Relaxed structures from a DFT study of these cases:
- an O vacancy with added H near the interface of amorphous Al2O3 on amorphous InGa3Zn2O8
- an O vacancy near the interface of amorphous Al2O3 on amorphous InGa3Zn2O8

They can include metastable forms and reference structures, such as a clean host or a free molecule. Learned potentials proposed many of the starting structures, and made any amorphous part.

A periodic cell (Al52Ga30HIn10O157Zn20, charge +2, net moment 1 μB), relaxed in r2SCAN:
270
Lattice="11 0 0 0 11 0 0 0 25.3497" pbc="T T T"
O 7.853 9.397 0.216
Ga 8.299 3.941 0.293
O 0.266 9.922 0.296
In 2.495 3.911 0.44
O 5.538 7.175 0.59
Zn 7.535 0.345 0.684
Zn 3.592 0.68 0.71
Ga 9.565 9.113 0.943
Ga 5.511 5.253 0.975
Ga 3.41 7.348 1.026
O 8.914 5.513 1.118
O 5.814 3.242 1.207
O 3.652 5.474 1.176
O 1.495 7.744 1.21
In 10.966 6.21 1.27
O 8.972 2.859 1.636
O 2.993 2.304 1.677
Zn 10.915 2.887 1.727
O 3.275 10.089 1.725
O 0.349 1.009 1.79
Zn 1.42 9.71 1.924
O 8.962 10.581 2.129
O 6.252 0.383 2.17
O 0.771 4.486 2.328
O 9.836 7.81 2.332
Ga 6.019 2.123 2.621
O 5.982 5.556 2.8
Zn 8.261 6.417 2.761
O 3.925 7.817 2.791
O 7.213 8.031 3.025
Ga 10.255 0.396 3.176
Zn 8.692 3.671 3.328
Ga 5.605 7.319 3.401
Ga 2.805 2.029 3.459
Ga 3.839 9.868 3.45
In 7.263 10.039 3.456
O 0.343 9.843 3.604
O 4.625 2.571 3.859
Zn 4.747 4.608 3.906
O 0.907 6.731 3.874
O 7.248 2.471 3.956
Ga 10.668 8.086 3.974
O 2.855 0.355 4.121
Ga 1.243 4.827 4.087
O 9.968 1.894 4.279
O 8.688 5.27 4.305
Zn 2.749 7.155 4.325
O 5.406 9.757 4.395
O 1.734 2.963 4.578
O 3.081 5.239 4.685
O 8.638 10.704 4.923
O 2.937 8.924 5.037
Zn 1.584 10.357 5.108
Ga 8.272 1.539 5.228
O 5.171 7.233 5.212
Ga 5.455 2.47 5.563
O 5.866 4.282 5.624
O 9.999 8.023 5.654
O 0.488 4.705 5.831
Zn 10.669 2.916 5.869
Ga 4.597 8.864 5.991
O 6.614 1.162 6.123
In 7.774 5.013 6.21
Zn 4.757 5.859 6.434
O 8.719 2.883 6.516
In 2.404 3.872 6.537
Zn 10.712 6.335 6.598
O 4.01 2.44 6.737
In 9.081 9.596 6.698
O 0.537 10.334 6.671
O 4.503 10.458 7.009
O 7.049 9.174 7.203
O 0.914 2.434 7.431
O 1.304 7.082 7.436
Ga 6.285 10.826 7.396
O 9.153 5.752 7.496
Zn 1.582 0.599 7.676
O 6.283 5.999 7.673
Ga 0.826 8.774 7.733
O 3.588 5.097 7.764
O 4.186 8.046 7.798
O 8.796 0.27 8.093
Ga 4.423 1.921 8.447
In 7.992 2.234 8.493
O 10.104 8.919 8.491
O 6.097 1.17 8.72
Zn 2.827 6.718 8.688
Ga 3.837 9.781 8.688
In 6.153 7.83 8.771
O 3.111 0.762 8.904
O 2.001 9.553 8.866
Ga 5.429 4.837 8.966
Ga 0.307 2.696 9.188
O 7.103 4.005 9.163
Zn 8.767 5.126 9.259
O 9.611 3.225 9.568
O 5.453 9.696 9.646
O 4.477 3.299 9.663
O 0.165 0.894 9.813
O 1.528 3.944 9.788
Ga 9.539 10.917 9.793
Ga 9.528 7.923 9.913
O 4.842 6.292 9.989
O 7.779 7.411 9.972
Zn 1.825 0.021 10.321
O 10.067 6.238 10.345
Zn 6.272 0.215 10.591
O 8.172 0.993 10.603
O 2.044 6.93 10.581
Ga 3.011 3.339 10.745
O 9.798 9.476 11.026
In 0.724 5.375 11.181
O 2.908 9.806 11.306
O 2.393 1.76 11.493
In 9.072 2.613 11.671
Zn 7.81 6.4 11.662
Ga 4.39 6.327 11.774
Ga 2.142 8.275 11.855
O 5.222 0.976 12.035
O 3.362 4.684 11.996
O 0.015 3.45 12.129
O 8.323 4.615 12.096
O 6.046 6.848 12.434
Zn 3.544 0.191 12.475
Ga 0.962 1.633 12.725
O 3.452 7.467 12.937
Ga 9.84 9.067 12.868
O 10.149 1.17 12.998
O 8.489 7.812 13.001
O 0.614 8.311 13.007
Ga 5.898 2.043 13.317
O 0.693 5.641 13.293
H 5.104 3.453 13.371
O 1.824 0.106 13.481
O 7.643 2.525 13.466
Ga 6.715 8.235 13.501
Zn 3.463 3.856 13.716
O 6.61 10.028 13.71
Al 8.124 4.223 13.774
Al 0.263 4.064 13.891
O 1.574 2.827 14.012
Al 0.72 7.06 14.29
O 9.791 9.936 14.506
O 9.65 3.965 14.61
O 7.502 5.566 14.748
Al 3.74 7.487 14.74
Ga 9.656 0.793 14.754
O 4.175 5.661 14.943
O 3.379 9.305 15.04
O 5.513 1.414 15.072
O 5.751 7.597 15.058
Al 2.013 10.483 15.093
Al 6.51 10.894 15.203
O 2.111 6.845 15.304
O 10.359 7.237 15.371
Al 5.849 5.777 15.562
O 3.297 3.435 15.656
Al 8.759 6.512 15.743
O 8.105 0.453 15.828
O 0.88 4.298 15.84
O 10.691 1.893 15.944
Al 1.596 2.511 15.866
Al 2.579 5.183 15.907
Al 10.025 8.932 16.03
O 2.393 0.926 16.051
O 8.288 8.218 16.091
O 0.754 9.652 16.069
Al 4.825 2.682 16.19
O 5.9 4.091 16.347
Al 9.908 3.57 16.406
O 5.793 9.841 16.421
Al 6.594 8.224 16.688
Al 4.125 9.381 16.654
O 9.054 5.178 16.901
O 8.209 2.873 16.956
O 6.737 6.353 17.115
O 4.153 7.682 17.052
Al 7.384 4.415 17.31
Al 8.063 1.214 17.453
O 2.665 5.329 17.648
O 4.435 1.958 17.702
O 3.052 10.188 17.697
O 1.673 2.577 17.787
Al 1.288 9.632 17.783
Al 2.815 1.022 17.944
O 10.27 9.108 18.085
O 10.444 3.482 18.196
Al 2.973 7.004 18.171
O 6.646 0.606 18.296
O 1.507 7.972 18.272
Al 1.287 4.347 18.378
O 6.89 8.542 18.414
O 9.466 0.79 18.451
Al 0.037 1.798 18.508
O 1.025 0.217 18.571
O 0.208 5.752 18.564
Al 9.546 5.086 18.921
Al 7.312 6.835 18.89
O 7.582 4.785 19.039
O 9.064 6.885 19.04
Al 10.839 7.447 18.953
Al 5.259 1.573 19.253
Al 6.483 10.08 19.323
Al 9.543 10.23 19.341
O 3.511 0.933 19.696
O 3.539 6.778 19.817
O 4.904 9.289 19.817
O 1.936 4.242 20.098
O 6.063 6.439 20.1
O 0.551 1.898 20.231
O 6.107 2.883 20.181
O 8.033 10.007 20.224
Al 1.076 0.159 20.472
Al 6.255 4.673 20.526
O 5.822 0.437 20.59
O 9.872 4.76 20.645
O 2.195 9.751 20.585
O 0.243 7.516 20.688
Al 4.912 7.705 20.703
Al 3.88 10.478 20.723
O 10.518 10.343 20.775
Al 2.999 5.466 20.851
Al 1.353 3.018 21.267
O 4.448 4.581 21.372
Al 0.108 5.853 21.54
Al 6.707 1.736 21.569
Al 1.784 8.177 21.556
O 6.327 8.579 21.659
O 1.859 6.251 21.942
O 3.635 8.239 21.915
Al 7.722 9.682 21.94
O 8.385 2.386 21.968
O 7.299 4.893 22.021
Al 8.984 4.239 22.107
O 1.096 0.43 22.265
O 2.744 2.475 22.279
O 0.412 3.953 22.399
O 3.993 10.966 22.502
Al 10.707 10.239 22.618
Al 4.214 3.388 22.662
O 7.091 0.147 22.782
O 9.844 6.005 22.808
O 9.181 9.106 22.751
O 5.704 2.463 22.861
Al 2.554 0.848 23.066
O 0.882 8.863 23.05
O 5.147 6.512 23.167
Al 6.673 5.795 23.416
Al 4.261 7.955 23.514
Al 8.781 1.78 23.601
Al 9.332 7.496 23.561
Al 5.448 10.869 23.552
O 10.073 0.584 23.917
O 9.317 3.632 23.963
O 7.644 7.166 24.002
Al 0.092 3.992 24.098
O 5.466 9.179 24.113
O 4.104 3.546 24.422
O 2.154 0.565 24.717
O 2.937 8.013 24.652
Al 5.748 2.634 24.773
O 6.675 4.632 24.803
Al 1.111 8.414 24.804
O 5.16 0.906 24.936
O 7.569 1.969 24.889
O 0.949 5.21 25.001
O 10.334 7.725 25
O 0.59 2.635 25.118
Al 6.646 8.228 25.064
Al 0.462 0.779 25.282

A periodic cell (Al52Ga30HIn10O157Zn20, charge +1), relaxed in r2SCAN:
270
Lattice="11 0 0 0 11 0 0 0 25.3497" pbc="T T T"
Ga 8.354 3.909 0.233
O 7.857 9.38 0.226
O 0.273 9.905 0.286
In 2.509 3.901 0.431
Zn 7.543 0.333 0.724
Zn 3.597 0.676 0.684
O 5.595 7.188 0.721
Ga 9.574 9.094 0.931
Ga 5.531 5.232 0.969
Ga 3.428 7.338 1.007
O 5.779 3.196 1.214
O 3.673 5.465 1.166
O 8.932 5.469 1.16
O 1.504 7.724 1.201
In 10.969 6.191 1.253
O 8.971 2.826 1.615
O 2.98 2.291 1.678
Zn 10.916 2.875 1.69
O 3.278 10.1 1.727
O 0.348 0.993 1.764
Zn 1.429 9.697 1.904
O 8.962 10.558 2.143
O 6.249 0.358 2.191
O 0.767 4.468 2.335
O 9.847 7.799 2.329
Ga 6.014 2.103 2.633
O 5.987 5.509 2.811
Zn 8.28 6.411 2.761
O 3.913 7.816 2.787
O 7.235 8 3.113
Ga 10.269 0.39 3.152
Zn 8.675 3.685 3.273
Ga 5.601 7.285 3.348
Ga 3.837 9.865 3.448
Ga 2.796 2.017 3.458
In 7.264 10.016 3.475
O 0.35 9.834 3.592
O 4.62 2.547 3.88
O 7.258 2.47 3.948
Zn 4.74 4.583 3.908
O 0.916 6.72 3.891
Ga 10.679 8.078 3.967
O 2.851 0.349 4.129
Ga 1.238 4.815 4.089
O 9.983 1.86 4.284
O 8.706 5.25 4.305
Zn 2.765 7.141 4.325
O 5.396 9.775 4.408
O 1.731 2.947 4.592
O 3.079 5.217 4.695
O 8.617 10.695 4.946
O 2.926 8.918 5.038
Zn 1.573 10.348 5.099
Ga 8.279 1.539 5.215
O 5.138 7.225 5.176
Ga 5.44 2.462 5.586
O 5.867 4.268 5.634
O 10.021 8.027 5.655
O 0.493 4.694 5.84
Zn 10.691 2.893 5.853
Ga 4.593 8.861 5.976
O 6.623 1.177 6.142
In 7.785 4.995 6.195
Zn 4.771 5.861 6.42
O 8.733 2.876 6.511
In 2.409 3.874 6.546
Zn 10.717 6.331 6.59
In 9.083 9.592 6.701
O 0.54 10.339 6.673
O 4.012 2.444 6.779
O 4.5 10.455 7.005
O 7.049 9.178 7.201
O 0.922 2.431 7.443
O 1.312 7.073 7.44
Ga 6.277 10.829 7.396
O 9.152 5.756 7.488
Zn 1.608 0.602 7.658
O 6.292 6 7.662
Ga 0.832 8.77 7.72
O 3.614 5.094 7.772
O 4.189 8.045 7.785
O 8.795 0.261 8.11
Ga 4.425 1.939 8.499
In 7.989 2.232 8.478
O 10.112 8.899 8.478
O 6.096 1.169 8.732
Zn 2.839 6.725 8.689
Ga 3.841 9.78 8.685
In 6.161 7.829 8.752
O 3.12 0.756 8.909
O 2.004 9.556 8.853
Ga 5.412 4.843 8.953
Ga 0.311 2.703 9.2
O 7.087 4.001 9.158
Zn 8.77 5.116 9.243
O 9.602 3.223 9.553
O 5.462 9.687 9.637
O 4.47 3.312 9.726
O 0.157 0.905 9.835
O 1.531 3.959 9.788
Ga 9.537 10.929 9.807
Ga 9.533 7.916 9.904
O 4.836 6.313 9.97
O 7.78 7.413 9.968
Zn 1.82 0.028 10.309
O 10.06 6.23 10.35
Zn 6.289 0.189 10.598
O 8.173 1.001 10.617
O 2.038 6.965 10.581
Ga 2.987 3.371 10.805
O 9.797 9.474 11.018
In 0.738 5.393 11.192
O 2.916 9.823 11.29
O 2.371 1.762 11.487
Zn 7.824 6.383 11.643
In 9.067 2.618 11.672
Ga 4.371 6.364 11.749
Ga 2.144 8.305 11.863
O 5.245 0.956 12.018
O 3.281 4.772 12.011
O 0.006 3.441 12.093
O 8.312 4.589 12.099
O 6.05 6.817 12.421
Zn 3.539 0.227 12.454
Ga 0.947 1.62 12.731
Ga 5.606 2.471 12.949
O 3.48 7.519 12.931
Ga 9.837 9.061 12.86
O 10.106 1.18 13.015
O 8.499 7.794 12.984
O 0.61 8.306 13.002
O 0.584 5.638 13.294
O 1.816 0.081 13.467
O 7.39 2.61 13.512
Ga 6.724 8.201 13.487
Zn 3.932 3.982 13.69
O 6.625 9.994 13.681
Al 8.086 4.229 13.785
Al 0.225 4.034 13.869
O 1.456 2.774 14.047
Al 0.692 7.051 14.283
O 9.802 9.925 14.497
O 9.609 3.871 14.593
Al 3.752 7.506 14.741
Ga 9.713 0.774 14.788
O 7.513 5.592 14.753
H 6.562 2.048 14.948
O 4.216 5.666 14.907
O 3.398 9.318 15.044
O 5.772 7.612 15.061
Al 2.035 10.495 15.095
O 5.756 1.54 15.245
O 2.119 6.824 15.243
Al 6.578 10.842 15.172
O 10.36 7.241 15.398
O 3.277 3.468 15.617
Al 5.872 5.818 15.582
O 8.138 0.436 15.832
Al 1.591 2.515 15.842
O 0.839 4.302 15.845
Al 8.748 6.532 15.786
Al 2.543 5.168 15.862
O 2.435 0.95 16.026
O 10.694 1.862 16.008
Al 10.041 8.942 16.038
O 8.3 8.257 16.091
O 0.759 9.676 16.058
Al 4.773 2.783 16.261
Al 9.918 3.563 16.405
O 5.887 4.148 16.399
O 5.801 9.856 16.401
Al 6.619 8.253 16.706
Al 4.136 9.384 16.672
O 8.181 2.858 16.942
O 9.062 5.161 16.886
O 4.152 7.667 16.999
O 6.795 6.386 17.108
Al 7.407 4.416 17.33
Al 8.046 1.201 17.472
O 2.669 5.332 17.605
O 4.408 1.982 17.722
O 3.026 10.198 17.66
O 1.675 2.584 17.773
Al 1.283 9.632 17.778
Al 2.801 1.022 17.945
O 10.289 9.112 18.073
O 10.428 3.475 18.201
Al 2.99 7 18.156
O 1.512 7.96 18.226
O 6.627 0.599 18.315
O 9.467 0.795 18.447
Al 1.315 4.346 18.375
O 6.909 8.552 18.431
Al 0.035 1.8 18.496
O 1.028 0.225 18.561
O 0.222 5.73 18.577
Al 7.343 6.851 18.905
Al 10.865 7.434 18.946
O 7.609 4.789 19.047
Al 9.563 5.064 18.957
O 9.094 6.878 19.031
Al 5.249 1.552 19.253
Al 9.556 10.238 19.334
Al 6.473 10.063 19.4
O 3.508 0.924 19.695
O 4.827 9.353 19.673
O 3.568 6.801 19.788
O 6.081 2.918 20.138
O 1.985 4.254 20.085
O 6.063 6.444 20.065
O 0.575 1.909 20.222
O 8.068 10.052 20.215
Al 1.087 0.165 20.471
Al 6.241 4.707 20.53
O 5.853 0.468 20.631
O 2.181 9.736 20.573
O 9.872 4.721 20.677
O 0.278 7.5 20.668
Al 5.014 7.83 20.656
Al 3.859 10.442 20.698
Al 3.04 5.504 20.84
O 10.543 10.334 20.757
Al 1.389 3.031 21.255
O 4.469 4.602 21.386
Al 6.682 1.825 21.503
Al 0.132 5.838 21.548
Al 1.815 8.158 21.542
O 6.363 8.574 21.615
O 1.891 6.262 21.937
O 3.683 8.227 21.888
Al 7.71 9.576 21.898
O 8.357 2.356 21.985
O 7.278 4.893 22.031
Al 8.965 4.226 22.158
O 1.109 0.418 22.262
O 2.774 2.46 22.258
O 0.488 3.985 22.399
O 4.011 10.939 22.485
Al 10.722 10.19 22.591
Al 4.22 3.401 22.671
O 9.199 9.065 22.72
O 9.863 6.045 22.773
O 7.204 0.109 22.856
O 5.713 2.466 22.85
O 0.91 8.842 23.039
Al 2.576 0.834 23.051
Al 6.65 5.776 23.449
O 5.075 6.398 23.404
Al 8.54 1.371 23.479
Al 4.285 7.918 23.494
Al 5.469 10.814 23.536
Al 9.32 7.482 23.56
O 10.043 0.487 23.874
O 9.32 3.778 23.954
Al 0.086 3.976 24.082
O 7.651 7.119 24.052
O 5.457 9.15 24.149
O 4.101 3.497 24.43
O 2.953 8.017 24.644
O 2.154 0.557 24.702
Al 5.759 2.61 24.778
O 6.684 4.584 24.829
Al 1.126 8.396 24.79
O 5.172 0.876 24.909
O 7.584 1.924 24.876
O 0.965 5.178 25.006
O 10.338 7.711 24.996
O 0.563 2.605 25.09
Al 6.646 8.203 25.078
Al 0.448 0.759 25.241

A periodic cell (Al52Ga30HIn10O157Zn20, charge +3), relaxed in r2SCAN:
270
Lattice="11 0 0 0 11 0 0 0 25.3497" pbc="T T T"
Ga 8.367 3.861 0.201
O 7.836 9.381 0.24
O 0.278 9.887 0.267
In 2.534 3.915 0.432
Zn 7.507 0.335 0.741
Zn 3.606 0.671 0.714
O 5.583 7.198 0.707
Ga 9.574 9.105 0.914
Ga 5.551 5.247 1.006
Ga 3.469 7.347 1.031
O 5.768 3.218 1.221
O 8.941 5.418 1.183
O 3.69 5.467 1.198
O 1.527 7.709 1.219
In 10.981 6.18 1.269
O 9.051 2.786 1.554
Zn 10.987 2.856 1.649
O 0.395 0.973 1.732
O 2.983 2.297 1.686
O 3.34 10.039 1.701
Zn 1.471 9.706 1.859
O 8.962 10.556 2.145
O 6.262 0.402 2.269
O 9.853 7.814 2.318
O 0.774 4.448 2.36
Ga 6.044 2.166 2.658
Zn 8.272 6.479 2.693
O 5.999 5.546 2.857
O 3.929 7.787 2.856
Ga 10.301 0.387 3.101
Zn 8.762 3.813 3.109
O 7.235 8.007 3.181
Ga 3.878 9.812 3.433
Ga 2.835 2.033 3.465
Ga 5.61 7.299 3.498
O 0.401 9.854 3.541
In 7.268 10.022 3.504
O 4.634 2.625 3.892
O 7.35 2.647 3.856
Zn 4.707 4.652 3.919
O 0.864 6.684 3.946
Ga 10.709 8.119 3.935
O 2.99 0.352 4.09
Ga 1.216 4.774 4.115
O 8.811 5.327 4.222
O 10.05 1.829 4.264
Zn 2.715 7.116 4.357
O 5.402 9.656 4.458
O 1.74 2.872 4.662
O 3.032 5.189 4.697
Zn 1.618 10.468 5.01
O 8.61 10.738 4.958
Ga 8.293 1.605 5.06
O 2.871 8.902 5.067
O 5.133 7.155 5.322
Ga 5.378 2.524 5.611
O 5.882 4.302 5.684
O 10.18 8.183 5.671
Zn 10.809 2.769 5.839
O 6.569 1.174 5.87
O 0.472 4.621 5.878
In 7.85 4.983 6.026
Ga 4.492 8.8 6.023
O 8.753 2.895 6.42
Zn 10.774 6.372 6.466
In 2.412 3.893 6.585
Zn 4.84 5.797 6.628
O 0.636 10.527 6.59
In 9.153 9.721 6.723
O 4.013 2.437 6.858
O 4.413 10.459 7.006
Ga 6.192 10.897 7.133
O 9.14 5.875 7.314
O 1.393 7.127 7.292
O 7.127 9.34 7.279
Ga 0.891 8.836 7.394
O 1.124 2.408 7.708
Zn 1.833 0.601 7.761
O 3.495 5.134 7.813
O 6.412 5.899 7.837
O 4.232 8.057 7.875
O 9.226 0.402 8.155
In 8.201 2.255 8.348
O 10.266 8.873 8.324
O 6.246 1.255 8.498
Ga 4.529 2.031 8.58
Zn 2.801 6.755 8.636
O 1.998 9.714 8.653
Ga 3.883 9.815 8.745
In 6.254 7.88 8.791
Zn 9.036 5.174 9.035
O 3.385 0.774 9.242
Ga 5.774 4.876 9.27
O 9.853 3.318 9.375
Ga 0.576 2.719 9.477
O 7.421 3.967 9.528
O 5.464 9.676 9.699
O 4.662 3.433 9.761
Ga 9.691 8.069 9.818
Ga 9.643 0.158 9.93
O 7.921 7.81 10.015
O 5.145 6.383 10.118
O 10.109 6.326 10.231
Zn 6.5 0.17 10.27
O 1.75 3.912 10.293
Zn 1.171 10.223 10.353
O 0.309 1.049 10.454
O 8.2 1.151 10.505
O 2.079 6.997 10.539
O 10.257 9.63 10.893
In 0.735 5.523 11.13
Ga 3.433 3.588 11.166
O 2.775 9.772 11.236
Zn 3.687 0.416 11.304
In 8.534 3.131 11.281
O 5.469 0.959 11.675
Zn 8.037 6.849 11.744
Ga 4.768 6.48 11.905
O 2.938 2.045 12.04
Ga 2.245 8.205 11.956
O 10.495 3.132 12.082
O 8.355 5.019 12.222
O 4.096 4.801 12.346
Ga 0.214 1.378 12.534
O 6.279 7.318 12.476
O 3.599 7.506 12.945
O 8.633 8.419 12.917
O 0.65 8.147 12.991
Ga 10.135 9.598 13
O 9.523 0.694 13.066
O 7.264 2.811 13.121
Ga 6.274 1.291 13.219
O 0.414 5.42 13.187
O 0.917 10.712 13.217
Ga 6.906 8.603 13.632
Al 10.892 3.839 13.721
Al 7.972 4.31 13.767
Zn 3.006 2.047 13.896
O 0.97 2.462 13.935
H 4.254 5.215 13.923
O 6.585 10.478 13.896
Al 0.554 6.861 14.191
O 9.392 3.755 14.655
O 4.394 5.748 14.769
O 7.536 5.665 14.802
Al 3.602 7.463 14.758
O 9.732 9.898 14.836
Al 1.754 10.311 14.775
Ga 9.442 0.689 14.935
O 3.237 9.277 14.883
O 5.403 1.56 14.991
O 2.052 6.534 15.028
O 5.963 7.781 15.13
O 2.302 0.886 15.375
O 3.219 3.404 15.37
O 10.346 7.13 15.414
Al 6.316 0.098 15.541
Al 5.951 5.947 15.606
Al 1.233 2.289 15.785
O 0.682 4.104 15.771
Al 2.311 4.926 15.752
Al 8.746 6.506 15.885
O 7.933 0.54 16.028
O 10.489 1.761 16.098
Al 4.742 2.84 16.142
O 0.809 9.514 16.067
Al 10.086 8.834 16.181
O 8.359 8.204 16.271
O 5.851 4.206 16.374
Al 9.788 3.515 16.461
Al 3.973 9.389 16.523
O 5.649 9.854 16.521
O 3.904 7.624 16.739
Al 6.665 8.332 16.788
O 9.015 5.135 16.974
O 8.116 2.887 17.141
O 6.731 6.408 17.197
Al 7.309 4.442 17.412
O 2.557 5.223 17.465
O 2.964 10.358 17.492
O 4.386 1.997 17.637
O 1.638 2.404 17.632
Al 7.997 1.241 17.67
Al 1.296 9.635 17.774
Al 2.901 6.899 18.037
Al 2.825 1.058 18.078
O 10.304 9.098 18.119
O 10.485 3.451 18.216
O 1.52 7.961 18.245
O 6.556 0.576 18.379
Al 1.237 4.299 18.365
O 9.455 0.792 18.534
Al 0.011 1.742 18.54
O 6.888 8.558 18.522
O 1.001 0.172 18.625
O 0.208 5.735 18.578
Al 9.536 5.083 18.979
Al 7.327 6.858 18.987
Al 10.863 7.437 18.989
O 7.571 4.828 19.117
O 9.084 6.888 19.075
Al 5.249 1.555 19.239
Al 9.565 10.222 19.384
O 3.576 6.715 19.636
O 4.695 9.362 19.597
Al 6.416 9.982 19.589
O 3.515 0.976 19.719
O 2.006 4.188 20.013
O 6.088 2.896 20.139
O 6.043 6.456 20.143
O 0.6 1.889 20.235
O 8.081 10.155 20.255
Al 1.063 0.138 20.532
Al 6.222 4.699 20.565
Al 4.938 7.835 20.567
O 2.195 9.756 20.619
O 5.766 0.451 20.674
O 9.873 4.7 20.679
O 0.259 7.501 20.699
Al 3.875 10.477 20.725
Al 3.046 5.473 20.763
O 10.542 10.293 20.811
Al 1.414 3.022 21.255
O 4.455 4.576 21.365
O 6.329 8.761 21.375
Al 6.665 1.794 21.524
Al 1.803 8.151 21.548
Al 0.134 5.817 21.564
O 3.676 8.151 21.85
O 1.906 6.232 21.862
Al 7.721 9.617 21.916
O 8.346 2.341 21.972
O 7.276 4.87 22.049
Al 8.95 4.192 22.146
O 1.085 0.415 22.314
O 2.78 2.438 22.261
O 0.53 4.003 22.384
O 3.99 10.918 22.52
Al 10.71 10.169 22.639
Al 4.214 3.396 22.674
O 9.179 9.05 22.747
O 9.869 6.016 22.791
O 7.194 0.129 22.867
O 5.702 2.457 22.862
Al 2.568 0.825 23.08
O 0.906 8.811 23.051
O 5.087 6.377 23.38
Al 8.55 1.402 23.494
Al 6.655 5.754 23.465
Al 4.271 7.879 23.474
Al 5.461 10.815 23.549
Al 9.326 7.458 23.57
O 10.026 0.477 23.9
O 9.343 3.716 23.924
O 7.645 7.12 24.035
Al 0.108 3.969 24.067
O 5.482 9.118 24.065
O 4.103 3.493 24.432
O 2.962 7.993 24.645
O 2.176 0.528 24.73
Al 5.75 2.61 24.79
O 6.702 4.587 24.847
Al 1.136 8.365 24.8
O 5.197 0.857 24.945
O 7.573 1.941 24.888
O 0.964 5.169 25.019
O 10.338 7.688 25.01
O 0.609 2.592 25.052
Al 6.64 8.202 25.062
Al 0.46 0.747 25.223
